Relaxed surfaces of Al2Si2O7 (P-31m)

Miller indices refer to the conventional cell with roughly a = 4.7 Å, c = 6.4 Å. A slab's termination, or an adsorbate's site, needn't be the most stable one. Unless it was free, the lattice is the bulk crystal's, which may come from another functional.

A (10-10) slab (6 Al, 21 O and 6 Si atoms), relaxed in r2SCAN:
33
Lattice="4.6988 0 0 0 6.42 0 0 0 24.7713" pbc="T T F"
O 1.37 1.117 6.947
O 3.328 5.303 6.947
Al 0 0 7.158
Si 2.226 1.614 8.245
Si 2.473 4.806 8.245
O 3.793 1.049 8.298
O 2.349 3.21 8.289
O 0.906 5.371 8.298
Al 0 0 9.72
O 1.534 1.049 9.652
O 3.164 5.371 9.652
Al 2.349 0 11.018
O 3.914 1.052 11.049
O 0.785 5.368 11.049
O 1.541 1.042 12.386
Si 4.697 1.616 12.386
O 0 3.21 12.386
Si 0.002 4.804 12.386
O 3.158 5.378 12.386
O 3.914 1.052 13.722
O 0.785 5.368 13.722
Al 2.349 0 13.754
Al 0 0 15.051
O 1.534 1.049 15.119
O 3.164 5.371 15.119
O 3.793 1.049 16.473
Si 2.226 1.614 16.527
O 2.349 3.21 16.483
Si 2.473 4.806 16.527
O 0.906 5.371 16.473
Al 0 0 17.613
O 1.37 1.117 17.825
O 3.328 5.303 17.825

A (0001) slab (4 Al, 14 O and 4 Si atoms), relaxed in r2SCAN:
22
Lattice="4.6988 0 0 -2.3494 4.0692 0 0 0 26.76" pbc="T T F"
O 2.305 3.998 7.644
Al 0.94 0.899 8.679
Si 1.188 3.788 8.769
O 2.589 0.977 8.945
O 0.343 2.476 8.907
O 2.337 4.033 10.076
Si 2.326 4.01 11.695
O 0.757 1.279 12.255
O 3.099 2.671 12.263
O 0.777 4.004 12.253
Al 2.328 1.295 13.304
Al -0.023 2.65 13.303
O 3.905 1.274 14.343
O 1.549 2.667 14.351
O -0.82 4.011 14.353
Si 2.329 4.005 14.911
O 2.318 3.982 16.53
O 1.963 1.47 17.7
O -0.283 2.968 17.661
Si 1.118 0.158 17.838
Al 1.366 3.046 17.927
O 2.35 4.017 18.962

A (11-20) slab (10 Al, 35 O and 10 Si atoms), relaxed in r2SCAN:
55
Lattice="6.42 0 0 0 8.1385 0 0 0 24.9206" pbc="T T F"
O 0.776 0 6.722
O 1.378 2.731 7.151
O 1.378 5.407 7.151
Al 0.425 1.36 7.68
Al 0.425 6.778 7.68
Si 1.805 4.069 7.873
O 3.399 4.069 8.279
O 5.552 0 8.567
O 5.625 2.678 8.597
O 5.625 5.46 8.597
Si 4.849 4.069 8.833
O 1.348 1.311 9.402
O 1.348 6.828 9.402
O 1.203 4.069 9.484
Si 5 0 10.065
Al 0.319 2.607 10.102
Al 0.319 5.531 10.102
Si 1.841 0 10.234
O 3.423 0 10.338
O 5.222 4.069 10.682
O 5.569 1.349 10.853
O 5.569 6.789 10.853
O 1.156 0 11.743
O 1.059 2.763 11.803
O 1.059 5.376 11.803
Si 4.784 4.069 12.329
Al 0 1.333 12.46
O 3.21 4.069 12.46
Al 0 6.805 12.46
Si 1.636 4.069 12.592
O 5.361 2.763 13.117
O 5.361 5.376 13.117
O 5.264 0 13.178
O 0.851 1.349 14.068
O 0.851 6.789 14.068
O 1.198 4.069 14.239
O 2.997 0 14.583
Si 4.579 0 14.687
Al 6.101 2.607 14.818
Al 6.101 5.531 14.818
Si 1.42 0 14.855
O 5.217 4.069 15.437
O 5.072 1.311 15.519
O 5.072 6.828 15.519
Si 1.571 4.069 16.088
O 0.795 2.678 16.324
O 0.795 5.46 16.324
O 0.868 0 16.354
O 3.021 4.069 16.642
Si 4.615 4.069 17.048
Al 5.995 1.36 17.241
Al 5.995 6.778 17.241
O 5.042 2.731 17.769
O 5.042 5.407 17.769
O 5.644 0 18.199
